Relaxed structures from a DFT study of Cu on W's site in free-standing monolayer 2H-WS2

They can include metastable forms and reference structures, such as a clean host or a free molecule. Learned potentials proposed many of the starting structures, and made any amorphous part.

A slab (CuS72W35, charge +2, net moment 1 μB), relaxed in HSE06:
108
Lattice="18.9535 0 0 -9.4768 16.4142 0 0 0 19" pbc="T T F"
S -0.002 2.044 7.815
S 4.747 4.562 7.948
S 14.202 4.562 7.949
S -1.605 4.655 7.906
S 1.601 4.656 7.906
S -0.002 7.343 7.943
S 3.143 1.787 7.953
S 6.318 1.82 7.961
S 9.474 1.824 7.963
S 12.631 1.82 7.962
S 15.805 1.787 7.954
S 7.899 4.56 7.965
S 11.05 4.56 7.965
S -3.174 7.323 7.958
S 3.169 7.324 7.958
S 6.324 7.301 7.971
S 9.474 7.299 7.98
S 12.625 7.301 7.971
S -4.744 10.033 7.984
S -1.584 10.047 7.97
S 1.579 10.048 7.97
S 4.739 10.034 7.985
S 7.905 10.036 8.001
S 11.044 10.036 8.001
S -6.305 12.748 8.007
S 6.3 12.748 8.007
S -3.155 12.762 7.986
S -0.002 12.771 7.976
S 3.15 12.762 7.987
S -4.709 15.472 7.982
S -1.576 15.5 7.975
S 1.572 15.5 7.975
S 4.704 15.472 7.983
S 9.474 12.798 8.064
S -7.892 15.493 8.099
S 7.887 15.493 8.099
W -1.556 2.825 9.423
W 1.551 2.825 9.422
W 6.326 0.004 9.535
W 9.474 0.007 9.531
W 12.623 0.004 9.536
W 4.727 2.736 9.506
W 7.895 2.735 9.523
W 11.054 2.735 9.524
W 14.222 2.736 9.507
W -0.002 5.512 9.481
W 3.17 5.491 9.504
W 6.315 5.471 9.522
W 9.474 5.469 9.529
W 12.634 5.471 9.522
W 15.779 5.49 9.504
W -1.583 8.221 9.52
W 1.579 8.221 9.52
W 4.741 8.206 9.533
W 7.894 8.201 9.545
W 11.054 8.201 9.545
W 14.208 8.206 9.532
W -3.156 10.939 9.543
W -0.002 10.948 9.535
W 3.152 10.939 9.543
W -1.574 13.679 9.541
W 1.57 13.679 9.541
W 6.311 10.925 9.561
W 9.474 10.938 9.578
W 12.638 10.924 9.561
W -7.825 13.637 9.615
W 7.821 13.637 9.615
W -4.721 13.664 9.561
W 4.717 13.664 9.562
W -6.252 16.369 9.557
W 6.248 16.368 9.558
Cu 9.474 16.1 9.758
S -0.003 1.848 10.938
S 3.103 1.835 11.032
S 15.845 1.835 11.033
S -1.576 4.588 11.038
S 1.571 4.588 11.038
S 6.305 1.839 11.081
S 9.474 1.832 11.088
S 12.644 1.839 11.082
S 4.729 4.555 11.071
S 7.892 4.556 11.084
S 11.056 4.557 11.084
S 14.219 4.555 11.072
S -3.159 7.296 11.08
S -0.003 7.303 11.071
S 3.154 7.297 11.08
S 6.312 7.281 11.095
S 9.474 7.28 11.1
S 12.637 7.281 11.095
S -4.726 10.011 11.107
S -1.576 10.027 11.095
S 1.571 10.027 11.096
S 4.722 10.011 11.107
S 7.89 10.008 11.123
S 11.059 10.008 11.122
S -6.26 12.713 11.148
S 6.255 12.713 11.149
S -3.136 12.756 11.111
S -0.003 12.766 11.102
S 3.131 12.756 11.111
S -4.685 15.491 11.123
S -1.571 15.509 11.096
S 1.566 15.509 11.096
S 4.68 15.491 11.124
S 9.474 12.759 11.15
S -7.772 15.427 11.185
S 7.768 15.427 11.185

A slab (CuS72W35, charge +2, net moment 1 μB), relaxed in rev-vdW-DF2:
108
Lattice="19.0394 0 0 -9.5197 16.4886 0 0 0 19" pbc="T T F"
S 7.751 15.467 7.779
S 9.509 1.837 7.948
S 12.684 1.841 7.922
S 15.9 1.848 7.917
S 11.104 4.584 7.94
S 14.282 4.589 7.936
S 6.346 7.317 7.949
S 9.521 7.325 7.942
S 12.694 7.33 7.939
S 1.575 10.066 7.95
S 4.743 10.053 7.935
S 7.937 10.064 7.925
S 11.114 10.075 7.939
S -0.015 12.819 7.949
S 3.135 12.802 7.917
S 6.283 12.757 7.881
S 9.551 12.846 7.92
S 1.557 15.569 7.934
S 4.669 15.551 7.879
S 6.336 1.838 7.983
S -1.572 4.615 7.967
S 1.595 4.588 7.997
S 4.76 4.568 7.983
S 7.93 4.579 7.958
S -3.171 7.334 7.952
S 0.003 7.332 7.966
S 3.173 7.321 7.965
S -4.754 10.076 7.953
S -1.589 10.075 7.956
S -6.309 12.819 7.969
S -3.17 12.825 7.967
S -4.75 15.576 7.998
S -1.593 15.575 7.965
S 0.003 1.814 8.104
S 3.149 1.818 8.05
S -7.947 15.582 8.104
W 7.867 13.725 9.402
W 6.3 16.438 9.4
W 9.52 0.006 9.527
W 12.672 0.005 9.495
W 11.107 2.749 9.514
W 14.287 2.741 9.496
W 7.94 2.752 9.541
W 6.353 5.5 9.542
W 9.523 5.498 9.523
W 12.694 5.498 9.516
W 15.856 5.503 9.53
W -1.589 8.249 9.537
W 1.588 8.249 9.54
W 4.766 8.242 9.529
W 7.934 8.244 9.516
W 11.108 8.244 9.518
W 14.274 8.241 9.526
W -3.17 10.988 9.538
W -0.002 10.991 9.531
W 3.165 10.987 9.514
W 6.341 10.972 9.497
W 9.517 11.002 9.499
W 12.693 10.98 9.532
W -1.582 13.74 9.541
W 1.578 13.736 9.514
W 4.732 13.725 9.469
W 6.365 0.008 9.561
W -1.589 2.813 9.556
W 1.591 2.814 9.627
W 4.765 2.751 9.581
W 0.005 5.518 9.561
W 3.189 5.508 9.561
W -7.878 13.706 9.558
W -4.739 13.734 9.563
W -6.288 16.459 9.628
Cu 0.281 0.163 9.804
S 7.948 15.581 10.927
S 15.875 1.78 11.045
S 6.333 12.827 11.039
S 9.479 12.859 11.048
S 4.755 15.561 11.038
S 6.373 1.84 11.139
S 9.536 1.837 11.107
S 12.701 1.83 11.08
S -1.606 4.628 11.134
S 4.78 4.599 11.14
S 7.949 4.589 11.113
S 11.111 4.58 11.095
S 14.271 4.564 11.091
S -3.184 7.333 11.108
S 6.359 7.339 11.109
S 9.522 7.332 11.096
S 12.687 7.324 11.1
S -0.003 7.354 11.127
S 3.185 7.352 11.122
S -4.76 10.064 11.109
S -1.585 10.077 11.115
S 1.591 10.085 11.108
S 4.761 10.082 11.092
S 7.935 10.085 11.082
S 11.089 10.077 11.094
S -6.315 12.784 11.136
S -3.151 12.809 11.127
S 0.01 12.824 11.108
S 3.175 12.826 11.081
S -1.56 15.571 11.122
S 1.592 15.571 11.091
S 3.19 1.843 11.182
S -0.003 1.991 11.221
S 1.604 4.657 11.165
S -7.797 15.492 11.221
S -4.684 15.55 11.166

A slab (CuS72W35, charge +1), relaxed in rev-vdW-DF2:
108
Lattice="19.0394 0 0 -9.5197 16.4886 0 0 0 19" pbc="T T F"
S 3.16 1.825 7.721
S -0.008 1.984 7.742
S -7.805 15.49 7.743
S 6.365 1.831 7.767
S 9.537 1.833 7.806
S 12.709 1.826 7.843
S -1.614 4.618 7.807
S 4.769 4.597 7.767
S 7.945 4.587 7.795
S 11.113 4.578 7.82
S 14.277 4.561 7.835
S 1.595 4.669 7.757
S -3.183 7.335 7.818
S 6.356 7.342 7.806
S 9.521 7.335 7.82
S 12.687 7.325 7.823
S -0.006 7.357 7.798
S 3.18 7.358 7.794
S -4.759 10.065 7.818
S -1.584 10.078 7.812
S 1.591 10.089 7.816
S 4.763 10.089 7.831
S 7.936 10.093 7.843
S 11.088 10.084 7.835
S -6.327 12.782 7.807
S -3.152 12.805 7.798
S 0.013 12.822 7.816
S 3.182 12.829 7.847
S -4.679 15.535 7.757
S -1.558 15.564 7.794
S 1.599 15.569 7.831
S 15.889 1.779 7.896
S 6.347 12.838 7.907
S 9.485 12.871 7.896
S 4.772 15.567 7.907
S 7.992 15.607 8.069
W 4.75 2.743 9.316
W 1.562 2.811 9.268
W -6.304 16.436 9.268
W 6.369 0.004 9.354
W 9.52 0.003 9.387
W 12.671 0.005 9.431
W 7.933 2.749 9.364
W 11.106 2.749 9.4
W 14.285 2.741 9.431
W -1.57 2.8 9.388
W -0.001 5.525 9.364
W 3.188 5.514 9.353
W 6.347 5.496 9.364
W 9.519 5.496 9.387
W 12.691 5.496 9.402
W 15.853 5.512 9.4
W 4.762 8.243 9.387
W 7.934 8.244 9.4
W 11.105 8.243 9.402
W 14.276 8.242 9.398
W -1.588 8.251 9.389
W 1.587 8.252 9.381
W -3.168 10.987 9.389
W -0.001 10.992 9.393
W 3.167 10.989 9.41
W 6.339 10.97 9.432
W 9.516 11.001 9.432
W 12.7 10.973 9.4
W -7.88 13.729 9.389
W -4.735 13.725 9.364
W -1.58 13.737 9.381
W 1.581 13.737 9.41
W 4.731 13.724 9.466
W 7.881 13.739 9.543
W 6.319 16.445 9.543
Cu 9.279 16.349 9.971
S 3.128 1.806 10.836
S 6.324 1.839 10.92
S 0.017 1.908 10.923
S 1.599 4.59 10.911
S 4.755 4.557 10.92
S 7.922 4.574 10.947
S -7.859 15.55 10.924
S -4.745 15.578 10.912
S 9.502 1.838 10.96
S 12.677 1.844 10.999
S 15.891 1.864 11.021
S -1.581 4.627 10.961
S 11.097 4.583 10.972
S 14.276 4.591 10.987
S -3.173 7.341 10.975
S 0.004 7.335 10.959
S 3.174 7.322 10.952
S 6.343 7.31 10.96
S 9.517 7.319 10.972
S 12.69 7.327 10.978
S 4.742 10.047 10.987
S -4.749 10.071 10.975
S -1.587 10.076 10.97
S 1.576 10.066 10.973
S 7.935 10.057 10.999
S 11.114 10.068 10.987
S 6.283 12.747 11.049
S -6.303 12.806 10.962
S -3.166 12.825 10.959
S -0.014 12.82 10.973
S 3.132 12.801 11.01
S 9.56 12.829 11.021
S -1.592 15.576 10.952
S 1.552 15.571 10.987
S 4.661 15.556 11.049
S 7.662 15.416 11.279

A slab (CuS72W35, net moment 1 μB), relaxed in rev-vdW-DF2:
108
Lattice="19.0394 0 0 -9.5197 16.4886 0 0 0 19" pbc="T T F"
S 3.184 1.838 7.729
S -0.003 1.963 7.75
S -7.822 15.503 7.75
S 6.372 1.833 7.771
S 9.54 1.834 7.806
S 12.714 1.827 7.842
S -1.608 4.618 7.809
S 1.596 4.647 7.765
S 4.773 4.601 7.771
S 7.949 4.59 7.796
S 11.118 4.58 7.821
S 14.284 4.562 7.838
S -3.181 7.333 7.823
S 6.358 7.345 7.806
S 9.526 7.339 7.822
S 12.692 7.328 7.828
S -0.006 7.351 7.801
S 3.178 7.352 7.794
S -4.759 10.068 7.824
S -1.587 10.076 7.814
S 1.585 10.084 7.814
S 4.758 10.084 7.826
S 7.939 10.097 7.842
S 11.093 10.09 7.838
S -6.324 12.787 7.809
S -3.157 12.808 7.802
S 0.006 12.82 7.815
S 3.171 12.823 7.84
S -4.698 15.547 7.765
S -1.564 15.564 7.795
S 1.592 15.567 7.826
S 15.897 1.77 7.895
S 6.333 12.828 7.896
S 9.481 12.882 7.895
S 4.756 15.56 7.896
S 7.938 15.576 8.036
W 1.598 2.788 9.288
W 4.766 2.752 9.325
W -6.307 16.478 9.289
W 6.368 0.002 9.356
W 9.517 0.001 9.385
W 12.664 0 9.426
W 11.111 2.748 9.399
W 14.293 2.739 9.428
W -1.542 2.792 9.376
W 7.939 2.751 9.365
W -3.18 5.509 9.404
W 0.002 5.52 9.367
W 3.186 5.514 9.356
W 6.352 5.5 9.365
W 9.524 5.499 9.387
W 12.697 5.495 9.404
W -4.76 8.244 9.403
W -1.587 8.25 9.393
W 1.586 8.248 9.381
W 4.759 8.241 9.385
W 7.936 8.248 9.399
W 11.107 8.248 9.405
W -6.339 10.98 9.405
W -3.168 10.99 9.393
W -0.004 10.99 9.392
W 3.161 10.985 9.405
W 6.332 10.968 9.426
W 9.519 11.008 9.429
W -4.739 13.73 9.368
W -1.583 13.738 9.382
W 1.574 13.734 9.406
W -7.873 13.758 9.375
W 4.72 13.717 9.457
W 7.862 13.732 9.532
W 6.303 16.431 9.532
Cu 9.225 16.32 9.915
S 3.163 1.826 10.865
S 6.337 1.84 10.924
S 0.025 1.869 10.909
S 1.602 4.581 10.917
S 4.762 4.568 10.924
S 7.928 4.577 10.947
S -7.89 15.577 10.909
S -4.751 15.585 10.917
S 9.508 1.837 10.958
S 12.684 1.84 10.994
S 15.904 1.851 11.007
S -1.574 4.613 10.961
S 11.101 4.582 10.972
S 14.282 4.585 10.987
S -3.169 7.338 10.978
S 0.006 7.331 10.96
S 3.173 7.32 10.952
S 6.345 7.315 10.958
S 9.519 7.323 10.972
S 12.693 7.328 10.98
S 4.737 10.045 10.983
S -4.749 10.074 10.978
S -1.586 10.076 10.971
S 1.574 10.064 10.971
S 7.936 10.065 10.994
S 11.112 10.076 10.988
S 6.27 12.743 11.041
S -6.312 12.82 10.962
S -3.168 12.828 10.961
S -0.017 12.82 10.971
S 3.125 12.797 11.004
S 9.555 12.848 11.007
S 4.651 15.547 11.041
S -1.594 15.576 10.953
S 1.548 15.569 10.983
S 7.64 15.403 11.271

A slab (CuS72W35, charge -1, net moment 4 μB), relaxed in rev-vdW-DF2:
108
Lattice="19.0394 0 0 -9.5197 16.4886 0 0 0 19" pbc="T T F"
S -7.797 15.496 7.823
S 3.146 1.839 7.937
S 6.349 1.833 7.93
S 9.525 1.832 7.946
S 1.573 4.607 7.946
S 4.753 4.584 7.937
S 7.933 4.581 7.94
S 3.169 7.334 7.942
S 6.344 7.33 7.937
S 9.518 7.328 7.939
S 12.695 7.324 7.946
S -4.745 10.062 7.933
S -1.577 10.071 7.941
S 1.587 10.077 7.944
S 4.753 10.077 7.942
S 7.927 10.08 7.937
S 11.106 10.074 7.93
S -6.3 12.782 7.898
S -3.144 12.808 7.924
S 0.01 12.82 7.942
S 6.316 12.822 7.946
S 9.5 12.844 7.936
S -4.699 15.553 7.898
S -1.566 15.567 7.934
S 0.002 1.821 8.05
S 12.7 1.833 7.968
S 15.877 1.826 8.009
S -1.589 4.59 7.97
S 11.109 4.579 7.951
S 14.282 4.574 7.968
S -3.171 7.326 7.952
S -0.003 7.334 7.953
S 3.167 12.824 7.953
S 1.59 15.572 7.953
S 4.75 15.57 7.97
S 7.941 15.576 8.049
W -7.88 13.725 9.443
W -6.306 16.451 9.443
W 9.52 -0.002 9.521
W 4.756 2.744 9.503
W 7.93 2.747 9.512
W 11.102 2.749 9.529
W 1.597 2.812 9.543
W -3.177 5.51 9.541
W -0.002 5.516 9.54
W 3.171 5.508 9.519
W 6.342 5.497 9.512
W 9.517 5.498 9.517
W 12.69 5.5 9.529
W -4.758 8.245 9.52
W 4.759 8.245 9.515
W 7.93 8.247 9.512
W 11.106 8.247 9.512
W -1.587 8.251 9.526
W 1.587 8.251 9.523
W -6.331 10.981 9.501
W -3.164 10.987 9.511
W 0.002 10.991 9.52
W 3.168 10.988 9.523
W 6.336 10.988 9.519
W 9.522 10.998 9.502
W -4.735 13.726 9.483
W -1.577 13.735 9.511
W 1.581 13.737 9.527
W 4.741 13.732 9.541
W 7.883 13.7 9.543
W -3.155 16.481 9.502
W 3.16 16.485 9.541
W -1.601 2.806 9.582
W 14.274 2.751 9.555
W 6.289 16.473 9.582
Cu 18.721 0.183 9.724
S -7.951 15.583 10.96
S 3.169 1.792 11.055
S 6.34 1.827 11.08
S 9.508 1.833 11.096
S 12.676 1.834 11.116
S 15.852 1.84 11.141
S -1.594 4.635 11.138
S 1.598 4.624 11.123
S 4.759 4.572 11.084
S 7.927 4.58 11.087
S 11.097 4.586 11.099
S 14.269 4.595 11.116
S -3.178 7.346 11.106
S 3.178 7.336 11.095
S 6.347 7.328 11.088
S 9.517 7.334 11.087
S 12.687 7.338 11.095
S 0.002 7.35 11.107
S -4.755 10.08 11.088
S -1.586 10.083 11.097
S 1.585 10.077 11.1
S 4.756 10.068 11.095
S 7.94 10.08 11.085
S 11.108 10.085 11.079
S -6.33 12.825 11.058
S -3.168 12.822 11.081
S -0.005 12.821 11.097
S 3.155 12.812 11.107
S 6.315 12.793 11.122
S 9.552 12.848 11.056
S -4.751 15.558 11.058
S -1.587 15.567 11.089
S 1.57 15.567 11.107
S 4.709 15.553 11.139
S 0.009 1.95 11.177
S 7.835 15.506 11.176

A slab (CuS72W35, charge -2, net moment 3 μB), relaxed in rev-vdW-DF2:
108
Lattice="19.0394 0 0 -9.5197 16.4886 0 0 0 19" pbc="T T F"
S -7.81 15.503 7.781
S 6.356 1.834 7.902
S 9.533 1.831 7.926
S 3.155 1.856 7.899
S 1.574 4.61 7.931
S 4.756 4.59 7.913
S 7.937 4.581 7.917
S 11.117 4.574 7.935
S -3.168 7.323 7.934
S -0.002 7.333 7.935
S 3.169 7.336 7.919
S 6.345 7.33 7.915
S 9.521 7.326 7.917
S 12.7 7.318 7.926
S -4.745 10.061 7.906
S -1.578 10.07 7.916
S 1.585 10.076 7.921
S 4.75 10.076 7.919
S 7.924 10.078 7.914
S 11.109 10.07 7.903
S -6.306 12.784 7.862
S -3.146 12.809 7.892
S 0.009 12.819 7.917
S 3.166 12.823 7.935
S 6.312 12.82 7.932
S 9.489 12.835 7.904
S -4.705 15.559 7.861
S -1.566 15.567 7.906
S 1.593 15.57 7.934
S 12.714 1.83 7.961
S 15.901 1.811 8.033
S -1.585 4.581 7.965
S 14.292 4.563 7.96
S 4.756 15.569 7.966
S 0.014 1.798 8.086
S 7.958 15.576 8.083
W -7.895 13.731 9.4
W -4.74 13.729 9.445
W -6.317 16.469 9.399
W 4.762 2.744 9.473
W 7.934 2.746 9.487
W 11.107 2.746 9.514
W 1.624 2.814 9.526
W -3.172 5.513 9.529
W 0 5.521 9.53
W 3.171 5.513 9.497
W 6.346 5.498 9.488
W 9.521 5.496 9.495
W 12.696 5.497 9.514
W -4.756 8.248 9.498
W 4.758 8.245 9.492
W 7.932 8.246 9.488
W 11.109 8.246 9.488
W -1.585 8.255 9.506
W 1.588 8.253 9.501
W -6.331 10.985 9.47
W -3.165 10.99 9.483
W 0 10.992 9.496
W 3.165 10.986 9.502
W 6.331 10.985 9.498
W 9.524 10.996 9.475
W -1.581 13.735 9.482
W 1.577 13.734 9.506
W 4.735 13.727 9.531
W 7.888 13.678 9.529
W -3.159 16.478 9.469
W -0.002 16.484 9.498
W 3.157 16.479 9.53
W 14.283 2.746 9.556
W -1.581 2.819 9.602
W 6.283 16.448 9.604
Cu 18.628 0.229 9.767
S -8.014 15.621 10.87
S 3.183 1.79 11.03
S -6.341 12.838 11.019
S -3.177 12.827 11.048
S 9.561 12.843 11.029
S -4.769 15.563 11.018
S 6.342 1.823 11.05
S 9.507 1.829 11.073
S 12.675 1.829 11.107
S 15.861 1.835 11.147
S 1.606 4.624 11.106
S 4.763 4.571 11.059
S 7.929 4.578 11.063
S 11.099 4.585 11.081
S 14.274 4.596 11.106
S -1.591 4.657 11.137
S 3.179 7.337 11.073
S 6.348 7.328 11.063
S 9.52 7.334 11.063
S 12.69 7.341 11.074
S -3.177 7.355 11.087
S 0.004 7.358 11.089
S -4.758 10.088 11.061
S -1.589 10.088 11.073
S 1.581 10.079 11.077
S 4.754 10.066 11.073
S 7.943 10.08 11.06
S 11.112 10.086 11.051
S -0.013 12.82 11.073
S 3.147 12.805 11.09
S 6.313 12.784 11.108
S 4.687 15.537 11.139
S -1.596 15.565 11.061
S 1.56 15.562 11.088
S 0.018 2.004 11.214
S 7.783 15.467 11.219
